Relaxed surfaces of RbAgHg2Se2S2Ba2F2 (C2/m)

Miller indices refer to the conventional cell with roughly a = 6.1 Å, b = 32.6 Å, c = 6.1 Å, beta = 91.0°. A slab's termination, or an adsorbate's site, needn't be the most stable one. Unless it was free, the lattice is the bulk crystal's, which may come from another functional.

A (010) slab (2 Ag, 4 Ba, 4 F, 4 Hg, 2 Rb, 4 S and 4 Se atoms), relaxed in r2SCAN with the first 10 atoms held:
24
Lattice="6.0709 0 0 -0.1458 6.0694 0 0 0 30.3435" pbc="T T F"
Ba 1.485 1.519 12.649
Ba 4.44 4.551 12.649
F 0 0 14.213
F 3.035 0 14.151
F -0.073 3.035 14.159
F 2.963 3.035 14.205
Ba 4.521 1.519 15.715
Ba 1.405 4.551 15.715
S 1.516 1.484 17.14
S 4.409 4.586 17.14
Se 1.674 1.716 8.137
Se 4.251 4.354 8.137
Ag 0 0 9.123
Hg 3.035 0 9.581
Hg -0.073 3.035 9.584
S 4.563 1.473 11.329
S 1.363 4.596 11.329
Hg 0 0 18.835
Ag 3.035 0 18.797
Hg 2.963 3.035 18.834
Se 4.538 1.54 20.547
Se 1.387 4.529 20.547
Rb 1.49 1.508 21.947
Rb 4.435 4.561 21.947

A (150) slab (6 Ag, 12 Ba, 12 F, 12 Hg, 6 Rb, 12 S and 12 Se atoms), relaxed in r2SCAN with the first 30 atoms held:
72
Lattice="6.0712 0 0 0.3644 22.3592 0 0 0 28.9624" pbc="T T F"
Se 1.702 1.583 12.08
S 1.884 19.507 12.056
Hg 0.437 21.838 12.097
Se 4.66 6.654 12.425
Hg 0.219 8.759 12.408
S 4.843 11.09 12.449
Rb 4.726 3.131 13.322
Ba 1.847 16.422 13.295
Ba 1.774 12.11 13.444
F 0.291 14.292 13.388
F 3.327 14.251 13.351
S 4.916 17.494 14.234
Se 4.879 21.987 14.196
Ag 0.364 19.782 14.329
Hg 3.4 19.777 14.325
Ag 0.146 6.695 14.633
Hg 3.181 6.7 14.638
S 1.665 8.984 14.728
Se 1.702 4.491 14.767
Ba 4.807 14.367 15.519
Rb 1.491 0.988 15.641
F 0.219 12.186 15.574
F 3.254 12.226 15.612
Ba 4.734 10.056 15.667
S 1.738 15.388 16.514
Se 1.921 19.823 16.538
Hg 0.291 17.719 16.555
Se 4.514 2.536 16.882
Hg 6.144 4.64 16.866
S 4.697 6.971 16.907
Se 4.161 10.613 7.654
Hg 4.596 13.026 7.726
S 4.881 15.306 8.03
Rb 4.451 7.358 8.841
Ba 1.868 16.21 8.904
F 3.316 18.432 8.93
F 0.536 18.495 8.966
Ba 1.996 20.472 9.093
Se 4.34 3.705 9.305
Hg 1.865 10.94 9.673
S 5.049 21.505 9.859
Se 1.392 8.489 10.028
Hg 3.643 1.378 10.142
Ag 4.823 10.705 10.085
Ag 0.234 2.585 10.325
S 1.814 13.232 10.287
Ba 4.937 18.361 10.926
F 0.396 16.293 11.11
F 3.334 16.329 11.132
Ba 4.877 14.167 11.212
Rb 1.73 5.372 11.355
Rb 4.851 21.106 17.608
F 3.247 10.149 17.83
Ba 1.704 12.31 17.751
F 6.185 10.184 17.852
Ba 1.644 8.117 18.037
Ag 5.983 1.534 18.637
S 4.767 13.246 18.675
Hg 2.574 2.74 18.82
Ag 1.758 15.773 18.878
Se 5.189 17.988 18.934
S 1.532 4.973 19.104
Hg 4.717 15.538 19.29
Se 1.877 0.414 19.657
Ba 4.585 6.005 19.869
F 3.266 8.046 20.033
F 6.045 7.982 19.996
Ba 4.713 10.268 20.059
Rb 2.131 19.119 20.122
S 1.7 11.172 20.933
Hg 1.986 13.451 21.236
Se 2.421 15.865 21.308

A (171) slab (8 Ag, 16 Ba, 16 F, 16 Hg, 8 Rb, 16 S and 16 Se atoms), relaxed in r2SCAN with the first 48 atoms held:
96
Lattice="8.6882 0 0 -2.1726 22.137 0 0 0 26.9268" pbc="T T F"
F 2.172 3.879 11.119
F 6.516 3.885 11.125
Hg 2.171 10.19 11.107
Hg 6.515 10.189 11.106
Ag -0.001 19.665 11.096
S 2.123 7.477 11.514
S 6.564 7.478 11.513
Ba 2.173 1.304 11.646
Se 4.343 17.182 11.564
Ba 6.514 1.3 11.652
Se -0.001 17.037 11.724
Rb 2.259 14.219 11.89
Rb 6.427 14.219 11.89
Ba -0.002 4.996 12.134
Ba 4.345 5.001 12.129
Se -0.001 11.401 12.056
Se 4.344 11.256 12.216
S 2.122 20.96 12.267
S 6.564 20.96 12.266
F 0 2.422 12.661
F 4.344 2.416 12.656
Ag -0.001 8.772 12.684
Hg 2.171 18.248 12.674
Hg 6.515 18.248 12.673
Ag 4.343 16.822 14.243
F 2.172 1.041 14.271
F 6.516 1.035 14.266
Hg 2.172 7.345 14.253
Hg 6.516 7.346 14.254
S 2.22 4.634 14.66
S 6.467 4.633 14.66
Se -0.001 14.338 14.711
Ba -0.003 20.593 14.798
Ba 4.345 20.598 14.793
Se 4.344 14.193 14.871
Rb 2.083 11.375 15.037
Rb 6.604 11.375 15.037
Se 4.343 8.557 15.202
Ba 0.001 2.157 15.275
Ba 4.342 2.152 15.281
Se 0 8.412 15.362
S 2.22 18.117 15.413
S 6.467 18.116 15.413
Ag 4.344 5.929 15.831
Hg 2.171 15.404 15.82
Hg 6.515 15.405 15.82
F 2.171 21.715 15.808
F 6.515 21.709 15.802
F 2.159 6.584 7.987
F 6.472 6.661 8.02
Ag 6.507 0.605 8.251
Hg 7.414 12.272 8.333
Se 0.075 14.288 8.341
Se 4.341 20.068 8.293
S 6.413 10.13 8.412
Hg 2.253 12.746 8.376
Se -0.007 20.021 8.388
S 2.115 10.233 8.513
Ba 2.16 4.033 8.603
Ba 6.499 4.131 8.635
Se 4.279 14.339 8.739
Rb 2.176 17.241 8.799
Rb 6.511 17.217 8.774
Ba -0.005 7.814 8.929
Ba 4.267 7.828 8.968
S -0.055 1.737 9.111
S 4.383 1.74 9.109
F 0.008 5.219 9.436
Hg 2.151 21.124 9.394
Hg 6.528 21.131 9.398
F 4.305 5.237 9.455
Ag 4.735 11.964 9.629
Ag -0.392 13.63 17.298
Hg 2.192 4.47 17.533
Hg 6.503 4.462 17.529
F 0.037 20.357 17.472
F 4.335 20.375 17.491
S 2.132 1.717 17.818
S 6.57 1.719 17.816
Ba 0.075 17.766 17.958
Ba 4.348 17.78 17.998
Rb 2.166 8.353 18.128
Rb 6.52 8.377 18.153
Se 0.064 11.255 18.187
Ba 6.532 21.462 18.292
Ba 2.182 21.561 18.324
S 2.228 15.361 18.414
Se 4.35 5.573 18.539
S 6.618 15.463 18.515
Se 0.001 5.526 18.634
Se 4.268 11.306 18.586
Hg 2.09 12.848 18.551
Hg 5.617 13.322 18.594
Ag 0.009 2.852 18.676
F 6.558 18.933 18.907
F 2.184 19.009 18.939
